Relaxed structures: amorphous Ge20S30Te30Se20

A learned potential made each cell by melting and quenching, and DFT then relaxed it at 0 K.

A cell of the glass, with its volume free (20 Ge, 30 S, 20 Se and 30 Te atoms), relaxed in r2SCAN+rVV10:
100
Lattice="14.6872 0 0 0 14.6872 0 0 0 14.6872" pbc="T T T"
S 2.586 10.218 0.102
Ge 3.896 12.023 0.12
Te 4.827 2.62 0.345
Te 9.785 3.41 0.345
Se 14.533 8.141 0.268
S 8.733 13.919 0.356
Te 1.009 1.337 0.508
Se 0.207 13.485 0.489
Se 1.185 4.263 0.634
S 8.418 7.985 0.749
Te 4.295 6.933 0.854
S 12.779 10.988 1.229
Te 12.24 2.387 1.262
Te 10.6 7.851 1.83
Te 11.701 14.472 1.825
Te 6.232 4.432 1.976
Ge 14.264 9.612 2.136
S 3.677 13.034 2.093
Se 4.988 9.013 2.31
Ge 1.448 12.78 2.327
Ge 7.288 8.66 2.562
Te 7.844 2.188 2.832
Ge 1.463 1.347 3.095
S 8.294 10.592 3.15
S 1.211 10.701 3.197
S 1.767 6.263 3.422
S 3.592 1.835 3.527
S 13.301 8.352 3.734
S 0.04 2.807 4.043
Ge 9.675 6.749 3.99
S 7.443 6.91 3.986
S 0.887 14.111 4.038
S 10.379 4.642 4.181
Te 10.991 0.775 4.46
S 7.143 13.502 4.648
Ge 0.367 7.404 4.742
Ge 1.175 4.565 4.807
Te 12.782 11.713 4.761
Te 8.414 3.624 5.147
Ge 7.428 11.329 5.065
Se 10.805 13.038 5.404
S 10.47 8.032 5.645
Ge 3.585 1.993 5.763
S 14.183 5.66 5.828
Se 5.45 10.26 5.89
S 1.604 8.795 5.951
Se 5.867 1.861 6.418
Se 2.907 4.183 6.382
Te 3.668 13.154 6.448
S 14.421 12.037 6.548
Ge 6.086 14.161 6.542
Se 8.838 10.905 6.942
S 2.498 0.522 7.022
Te 9.788 1.467 7.18
Ge 0.141 9.947 7.208
S 13.001 8.696 7.361
Ge 9.597 7.149 7.505
S 7.335 7.372 7.498
Ge 6.992 9.602 7.616
Te 13.589 2.903 7.663
S 10.023 5.029 7.752
Se 13.685 0.595 8.585
Te 7.456 13.886 8.78
Te 11.204 14.465 8.842
Se 1.456 6.275 8.894
Se 1.284 10.266 9.226
Te 7.996 3.867 9.267
S 10.101 8.313 9.397
Ge 12.209 9.044 9.406
Te 4.146 6.348 9.548
Te 12.801 4.676 9.642
Te 3.742 3.575 9.672
Se 6.373 10.028 9.847
S 12.094 11.234 9.829
Se 5.737 12.337 9.8
Ge 0.839 8.133 10.186
Te 7.002 6.241 10.424
Te 11.071 1.972 10.941
Te 5.953 2.574 10.942
S 13.404 7.914 10.922
Te 0.301 4.593 11.372
Se 3.138 11.815 11.451
Se 8.902 0.946 11.79
Ge 11.08 11.316 11.834
Se 8.778 11.789 11.791
S 2.118 8.2 12.027
Te 10.805 4.424 12.601
S 14.439 11.125 12.552
Ge 1.816 10.295 12.715
Te 6.301 4.978 12.819
S 11.811 13.189 12.848
Ge 9.606 13.69 12.991
S 11.284 9.451 13.073
Se 3.216 13.525 13.059
Se 5.732 7.602 13.559
Te 3.246 4.454 13.687
Te 13.451 4.601 13.788
Ge 13.267 9.902 13.991
Te 6.536 13.942 13.965
Se 6.107 11.428 14.299

A cell of the glass, with its volume free (20 Ge, 30 S, 20 Se and 30 Te atoms), relaxed in r2SCAN+rVV10:
100
Lattice="14.5654 0 0 0 14.5654 0 0 0 14.5654" pbc="T T T"
S 4.487 7.41 0.057
Se 6.53 0.878 0.197
Te 0.074 0.556 0.294
Ge 5.174 2.845 0.27
Te 10.473 0.902 0.374
Ge 5.889 5.705 0.463
Te 1.593 3.78 0.627
Ge 11.303 4.456 0.66
S 7.862 6.651 0.925
Se 0.465 6.679 1.02
Se 7.648 10.333 0.956
S 3.487 10.756 0.963
Se 9.326 3.147 1.065
Ge 1.635 12.031 1.21
S 11.383 8.043 1.747
Se 9.326 13.958 2.143
Se 5.255 4.224 2.192
Se 2.443 14.029 2.277
Ge 7.103 0.21 2.398
Ge 12.997 6.792 2.369
Te 13.043 0.545 2.518
S 12.387 4.626 2.597
Se 0.439 10.485 2.573
Ge 2.712 9.908 2.911
Se 6.22 12.675 3.014
Ge 1.391 6.637 3.215
S 3.299 7.816 3.368
Te 11.758 11.903 3.648
S 1.97 4.565 3.808
Te 8.8 5.1 3.819
Ge 4.01 13.008 3.773
Se 7.169 1.837 4.117
Te 9.425 10.523 4.299
Se 14.078 7.438 4.413
Te 0.545 0.325 4.569
S 3.556 11.022 4.682
Te 10.647 14.092 5.302
Se 3.908 0.209 5.353
S 5.271 5.636 5.435
Te 7.377 7.015 5.394
Te 10.419 8.141 5.364
Se 9.537 3.653 5.789
Ge 6.202 0.578 5.88
Ge 1.389 4.607 5.983
Te 13.461 10.981 6.012
S 13.823 4.019 6.238
Te 13.44 1.441 6.579
S 1.845 6.725 6.649
S 7.076 13.259 6.69
S 2.993 3.249 6.751
Ge 4.068 6.68 7.013
Se 4.809 8.903 7.168
S 6.061 2.174 7.407
Te 12.196 13.137 7.413
Te 10.382 5.485 7.467
Te 9.86 9.824 7.513
Se 7.971 6.163 7.769
Te 10.041 1.043 7.941
S 14.491 9.883 8.178
Te 3.542 13.472 8.293
Te 13.48 7.741 8.367
Se 0.496 0.998 8.565
Ge 8.167 13.964 8.56
Ge 3.071 3.976 8.877
Ge 5.063 0.953 9.023
S 4.456 5.74 9.004
Te 3.62 10.06 9.202
S 1.001 4.733 9.28
Te 11.011 8.142 9.522
Te 6.64 10.95 9.53
S 8.915 12.076 9.517
Ge 14.553 2.86 9.922
S 12.364 3.278 10.06
S 6.833 0.211 10.189
Te 13.31 11.48 10.421
Se 3.993 2.49 10.48
Te 2.498 12.882 10.847
Te 2.7 7.629 10.932
S 0.737 2.285 11.917
Ge 12.326 4.401 12.001
S 3.039 5.302 12.066
S 10.425 5.448 12.084
Te 11.946 13.431 12.089
S 14.061 5.793 12.222
Te 13.721 9.428 12.172
Te 6.023 11.625 12.252
S 9.162 9.115 12.65
Ge 1.167 4.378 12.69
Se 1.656 9.226 12.662
S 8.08 12.76 12.707
Te 4.328 13.865 12.656
Se 5.631 8.004 12.824
S 6.082 4.25 13.348
S 12.443 3.069 13.836
Ge 9.122 11.069 13.807
Se 10.999 6.567 14.138
Ge 7.597 8.431 14.125
S 0.314 12.763 14.142
Te 11.519 11.985 14.338
S 3.161 2.019 14.396

A cell of the glass, with its volume free (20 Ge, 30 S, 20 Se and 30 Te atoms), relaxed in r2SCAN+rVV10:
100
Lattice="14.6497 0 0 0 14.6497 0 0 0 14.6497" pbc="T T T"
Te 12.125 9.568 0.035
S 1.66 0.838 0.364
S 7.705 2.899 0.387
Te 8.307 9.709 0.948
Se 0.854 11.845 0.878
S 11.303 3.936 1.337
S 13.188 0.79 1.4
S 0.377 4.249 1.371
Te 12.057 7.34 1.586
Ge 0.366 2.026 1.73
Te 4.188 5.535 1.746
Te 13.167 11.467 1.745
S 2.134 10.261 1.772
S 9.771 0.709 2.086
Se 4.18 2.972 2.076
Te 7.178 6.264 2.058
Te 9.261 12.004 2.095
Ge 11.581 1.985 2.351
Te 6.231 13.329 2.716
Se 3.894 14.352 2.793
Te 6.128 8.715 2.88
Te 9.619 7.715 3.01
S 1.031 1.947 3.857
Se 1.31 5.547 4.311
Ge 3.674 5.897 4.332
Se 10.335 11.126 4.398
Te 10.416 5.378 4.526
Se 11.9 2.463 4.628
Te 13.486 8.529 4.662
Te 5.756 11.486 4.737
S 13.224 13.722 4.654
S 4.588 7.812 4.854
Ge 13.884 1.202 4.967
Te 7.826 4.528 4.965
Te 1.796 11.593 5.235
Te 3.422 0.222 5.318
S 4.467 4.196 5.648
Te 1.219 8.977 5.925
Te 9.656 12.993 5.993
Te 14.182 12.531 6.487
Te 5.524 13.647 6.478
Ge 1.087 4.924 6.592
Te 11.907 9.69 6.639
Te 7.452 7.718 6.89
S 1.496 2.7 7.05
S 13.582 5.412 6.966
S 14.345 1.754 7.128
Se 8.155 11.668 7.629
Se 7.526 1.711 7.728
Te 7.767 4.37 7.733
S 2.41 6.338 7.656
Te 4.699 5.33 7.765
Te 10.072 7.873 7.787
S 3.944 9.504 8.331
Se 2.196 13.565 8.649
Ge 13.322 5.094 9.159
Te 6.198 9.077 9.18
Se 4.031 2.356 9.551
Se 11.631 11.213 9.593
Ge 9.416 12.082 9.603
Ge 6.255 1.544 9.72
Se 11.508 3.627 9.674
S 12.436 6.964 10.015
S 0.586 8.399 10.092
Ge 3.604 0.099 10.162
Se 0.73 4.463 10.183
Ge 2.777 8.974 10.181
Se 9.568 14.381 10.241
S 13.436 0.001 10.308
S 5.752 14.077 10.317
Te 8.527 6.813 10.624
Ge 0.779 13.627 10.571
Ge 10.834 5.593 10.857
Ge 12.625 12.721 11.126
Ge 1.216 6.557 11.197
Se 3.577 7.006 11.244
Se 7.719 2.574 11.287
S 2.826 10.804 11.494
S 8.46 11.346 11.54
S 14.603 11.735 11.453
Te 5.143 10.968 11.917
S 2.278 14.543 11.958
Ge 9.392 13.239 12.325
S 13.728 2.847 12.984
S 10.644 1.704 13.088
S 2.547 3.784 13.102
Se 5.455 5.063 13.087
Ge 6.39 2.876 13.217
Se 11.148 5.651 13.198
Te 7.599 6.425 13.219
S 0.236 6.508 13.247
Se 11.543 12.816 13.245
S 4.872 1.223 13.442
Ge 11.764 3.483 13.845
Ge 0.498 4.35 13.797
S 8.007 14.104 13.851
Se 5.113 9.577 14.209
Ge 9.123 1.24 14.647
Ge 3.292 2.298 14.606
Te 2.77 8.808 14.596

A cell of the glass, with its volume free (20 Ge, 30 S, 20 Se and 30 Te atoms), relaxed in r2SCAN+rVV10:
100
Lattice="14.6361 0 0 0 14.6361 0 0 0 14.6361" pbc="T T T"
Se 12.132 4.737 0.415
Ge 14.004 6.216 0.538
Te 4.92 8.843 0.669
Te 9.071 1.834 1.173
Ge 0.529 1.926 1.222
Te 8.302 4.952 1.261
Te 4.707 0.802 1.382
Se 2.641 9.668 1.448
Te 6.174 11.165 1.485
S 1.014 14.384 1.484
S 2.068 3.471 1.844
S 6.029 4.666 1.923
Te 10.4 14.107 1.948
Te 9.912 10.846 2.002
Se 13.423 2.664 2.654
S 14.575 6.398 2.698
Se 13.836 10.288 2.759
Ge 0.464 4.293 3.173
Te 6.12 2.611 3.478
Se 9.582 4.754 3.491
Te 10.576 7.145 3.508
Ge 3.386 10.003 3.682
Se 5.576 10.762 4.037
Te 11.58 10.255 4.178
Se 6.717 7.057 4.306
Te 7.888 13.489 4.334
S 2.03 1.101 4.36
S 2.342 11.869 4.351
Ge 0.186 11.384 4.567
S 13.829 13.438 4.588
Se 4.394 4.058 4.767
S 3.067 8.075 4.798
Se 10.849 1.573 4.984
S 8.857 10.201 5.041
Ge 8.761 8.019 5.127
Te 5.643 0.235 5.463
Se 0.881 4.51 5.491
Ge 2.542 2.849 5.641
Ge 0.627 14.629 5.732
Ge 5.065 7.835 5.78
Te 9.912 13.995 6.038
S 11.627 4.625 6.346
Se 14.401 10.152 6.492
Ge 10.187 2.951 6.779
Te 7.733 3.856 6.845
S 5.448 9.595 7.132
S 2.162 13.733 7.134
S 14.189 1.235 7.249
S 8.876 7.23 7.261
S 4.597 6.352 7.46
Te 6.859 1.392 7.612
Ge 10.84 6.243 7.638
S 14.152 6.652 7.644
S 12.467 7.782 7.835
Ge 1.691 11.079 7.795
S 2.894 2.564 7.86
Te 9.008 11.427 7.911
Ge 1.486 0.874 8.323
Ge 4.413 8.249 8.589
Se 10.617 1.768 8.826
S 2.203 8.761 8.967
Se 6.763 12.107 9.136
S 0.048 11.674 9.451
Te 10.955 12.475 9.505
S 10.314 5.506 9.672
Ge 14.373 5.724 9.709
S 13.639 3.619 9.886
Ge 11.396 3.61 10.108
S 1.511 0.485 10.502
S 1.861 5.637 10.493
Se 5.188 2.717 10.607
Te 7.181 14.12 10.576
Se 5.17 8.582 10.799
Se 3.49 11.971 10.795
Ge 1.258 12.856 10.82
Te 9.286 8.835 10.94
Ge 3.033 9.644 10.878
Te 11.676 10.156 10.859
S 13.553 7.144 11.207
Te 7.65 3.068 11.25
Ge 0.938 6.885 12.126
S 10.67 3.291 12.168
Te 7.22 5.567 12.573
Te 8.694 12.995 12.601
Se 4.696 5.509 12.737
Se 1.713 9.075 12.713
S 0.266 12.757 12.83
Te 4.157 2.938 12.952
Te 10.852 5.82 13.108
Te 6.584 11.285 13.098
Te 3.88 14.294 13.445
Se 0.275 1.903 13.509
Te 8.168 9.039 13.454
Ge 1.328 14.43 13.897
S 1.165 5.63 13.959
Te 6.711 1.72 14.216
S 13.514 8.262 14.445
Te 11.467 11.263 14.36
Se 11.294 8.232 14.548
S 11.754 13.75 14.631

A cell of the glass, with its volume free (20 Ge, 30 S, 20 Se and 30 Te atoms), relaxed in r2SCAN+rVV10:
100
Lattice="14.7517 0 0 0 14.7517 0 0 0 14.7517" pbc="T T T"
Te 7.144 11.689 0.083
S 12.039 5.489 0.415
Te 7.895 5.209 0.557
Se 0.497 7.388 0.689
Ge 13.147 0.11 0.804
S 2.192 10.58 0.771
S 3.267 2.659 0.97
Te 4.209 9.183 0.951
S 0.618 0.1 1.089
S 14.64 3.747 1.052
Te 12.779 12.328 1.218
Se 3.971 13.74 1.249
Se 8.918 10.312 1.27
Te 10.38 6.924 1.61
S 7.32 0.748 1.834
Ge 1.228 2.132 1.763
S 11.922 1.456 2.126
Ge 0.443 5.597 2.221
Te 7.656 8.393 2.474
Te 6.926 3.84 2.742
Te 11.887 9.075 2.72
Ge 5.432 0.042 2.815
S 10.052 13.106 2.897
S 2.559 5.633 3.03
Ge 8.303 14.337 3.523
Te 4.067 9.554 3.612
Ge 11.176 0.102 3.765
S 13.671 5.494 3.882
S 0.872 2.022 3.964
S 0.68 8.685 4.05
Se 2.368 13.102 4.008
Se 5.984 5.832 4.098
S 6.429 13.232 4.098
Se 4.531 1.728 4.206
Ge 2.563 7.522 4.247
Ge 2.475 0.643 4.692
S 9.41 1.118 4.741
Te 7.023 9.543 4.939
Ge 13.96 7.379 5.061
S 12.086 8.566 5.087
Te 13.522 12.037 5.09
Se 12.633 14.401 5.587
Se 9.352 6.586 5.651
Se 1.147 12.266 5.863
Se 1.15 4.178 6.207
S 3.296 7.269 6.339
Te 7.074 5.587 6.355
Te 9.337 9.998 6.371
Se 9.136 12.553 6.414
Te 11.943 3.255 6.606
S 2.144 0.544 6.898
S 5.444 11.447 7.143
S 6.429 0.263 7.156
S 14.41 7.264 7.26
Te 10.86 5.654 7.443
Ge 1.617 6.191 7.363
Ge 2.307 2.647 7.558
Ge 7.136 12.921 7.617
Se 4.47 3.55 8.047
Se 12.623 12.03 8.721
Te 11.189 1.904 8.894
Te 4.699 10.544 9.23
Te 6.886 8.75 9.318
Ge 6.488 0.416 9.368
Se 2.243 6.404 9.649
Se 1.364 2.65 9.733
Se 11.594 8.379 9.732
Te 13.901 14.017 9.675
S 7.477 13.206 9.824
S 1.543 13.564 9.85
Ge 3.133 4.23 9.899
S 6.285 6.598 10.016
Te 10.91 10.769 10.221
S 4.458 0.523 10.317
Te 0.46 9.607 10.333
Se 7.46 2.326 10.373
Te 12.243 3.877 10.607
Ge 13.301 8.23 11.411
Ge 5.414 2.092 11.584
Te 9.916 4.809 11.712
Se 4.161 4.073 12.019
Ge 2.01 13.574 12.04
S 14.011 6.191 12.052
Se 2.111 8.939 12.128
Te 7.106 10.361 12.228
Te 10.972 0.903 12.452
Te 6.612 6.317 12.55
S 3.779 12.311 12.576
S 2.261 0.899 12.839
Te 8.6 8.165 12.872
S 0.413 12.367 13.058
S 12.524 8.866 13.429
Ge 2.124 10.978 13.358
S 13.168 0.958 13.478
Se 5.981 1.277 13.724
Te 11.251 11.969 13.667
Te 9.595 2.953 13.825
Te 9.173 13.718 13.87
Ge 13.366 6.887 14.118
Ge 3.775 0.864 14.509

A cell of the glass, with its volume free (20 Ge, 30 S, 20 Se and 30 Te atoms), relaxed in r2SCAN+rVV10:
100
Lattice="14.5917 0 0 0 14.5917 0 0 0 14.5917" pbc="T T T"
Se 11.823 0.364 0.058
Se 2.596 0.686 0.464
Te 8.446 5.886 0.545
Ge 12.267 2.616 0.633
S 14.484 2.989 0.632
Se 7.723 3.401 0.579
Se 10.846 11.589 0.788
S 0.012 12.529 0.903
Se 1.596 6.349 1.122
Ge 8.886 12.713 1.478
Te 10.304 9.171 1.647
S 12.6 5.941 1.746
Ge 14.549 4.832 1.896
Ge 1.34 13.949 1.999
S 7.174 11.398 2.104
Se 3.717 3.634 2.196
Te 2.897 9.771 2.161
Ge 11.32 0.324 2.394
S 11.421 2.555 2.721
Te 5.432 7.186 2.805
Te 9.506 6.385 3.037
S 9.335 14.155 3.133
Te 3.462 12.776 3.165
Te 5.055 0.521 3.297
Te 1.841 7.438 3.475
Se 14.537 0.453 3.628
S 12.759 13.713 3.63
Ge 5.104 4.818 3.751
Te 13.835 8.9 3.901
Te 2.505 2.358 4.017
S 6.955 3.61 4.161
Te 11.013 9.992 4.261
Te 0.444 4.413 4.403
Te 7.521 7.822 4.446
S 10.363 8.128 5.539
S 4.121 5.276 5.707
S 8.124 11.244 5.695
Te 6.28 0.134 5.779
Te 2.824 9.601 5.858
Ge 6.528 2.723 6.163
S 6.135 11.175 6.283
Te 13.475 7.694 6.373
Te 1.085 11.719 6.513
Se 10.836 0.505 6.605
Te 3.266 13.497 6.579
Te 12.612 2.328 6.807
Se 4.541 3.614 7.125
Te 9.25 5.125 7.276
Se 8.469 2.743 7.529
Te 1.485 7.665 7.492
Se 5.852 7.419 7.665
Se 11.36 11.346 7.711
Ge 9.009 11.563 7.739
Te 1.087 4.353 7.922
Ge 6.231 9.739 8.014
Ge 11.854 13.652 8.169
Te 14.371 14.238 8.342
S 8.157 13.481 8.51
S 8.262 9.846 8.928
Te 11.857 3.545 9.196
Se 8.233 6.174 9.375
Se 14.238 6.529 9.423
Te 3.219 13.92 9.418
S 4.561 10.049 9.526
Se 4.854 1.336 9.597
Te 0.335 11.856 9.717
Ge 4.943 7.856 9.817
Te 1.456 2.896 10.113
S 3.609 6.101 10.263
S 11.337 14.115 10.302
Ge 9.175 13.687 10.499
Se 13.953 8.636 10.62
Te 11.341 6.971 10.894
S 9.47 5.396 11.038
Te 13.487 2.381 11.062
Se 8.371 1.159 11.314
S 6.566 4.004 11.418
Ge 6.073 0.585 11.509
S 6.248 7.67 11.654
Ge 5.181 5.708 11.821
S 9.118 11.911 11.845
S 5.69 12.995 11.754
S 13.854 12.205 11.95
Ge 0.263 7.876 12.677
Se 2.636 8.089 12.762
S 14.355 5.718 13.012
Se 1.338 0.481 13.084
Ge 7.376 12.463 13.14
Se 11.231 7.76 13.339
S 2.744 11.629 13.355
Ge 0.841 12.772 13.4
S 5.252 1.371 13.458
Ge 6.027 3.448 13.529
S 11.277 3.921 13.701
S 4.474 5.064 13.827
Ge 12.394 5.835 14.11
S 14.335 9.381 14.255
Ge 1.964 9.748 14.328
S 7.982 14.074 14.538
Te 6.857 10.319 14.558
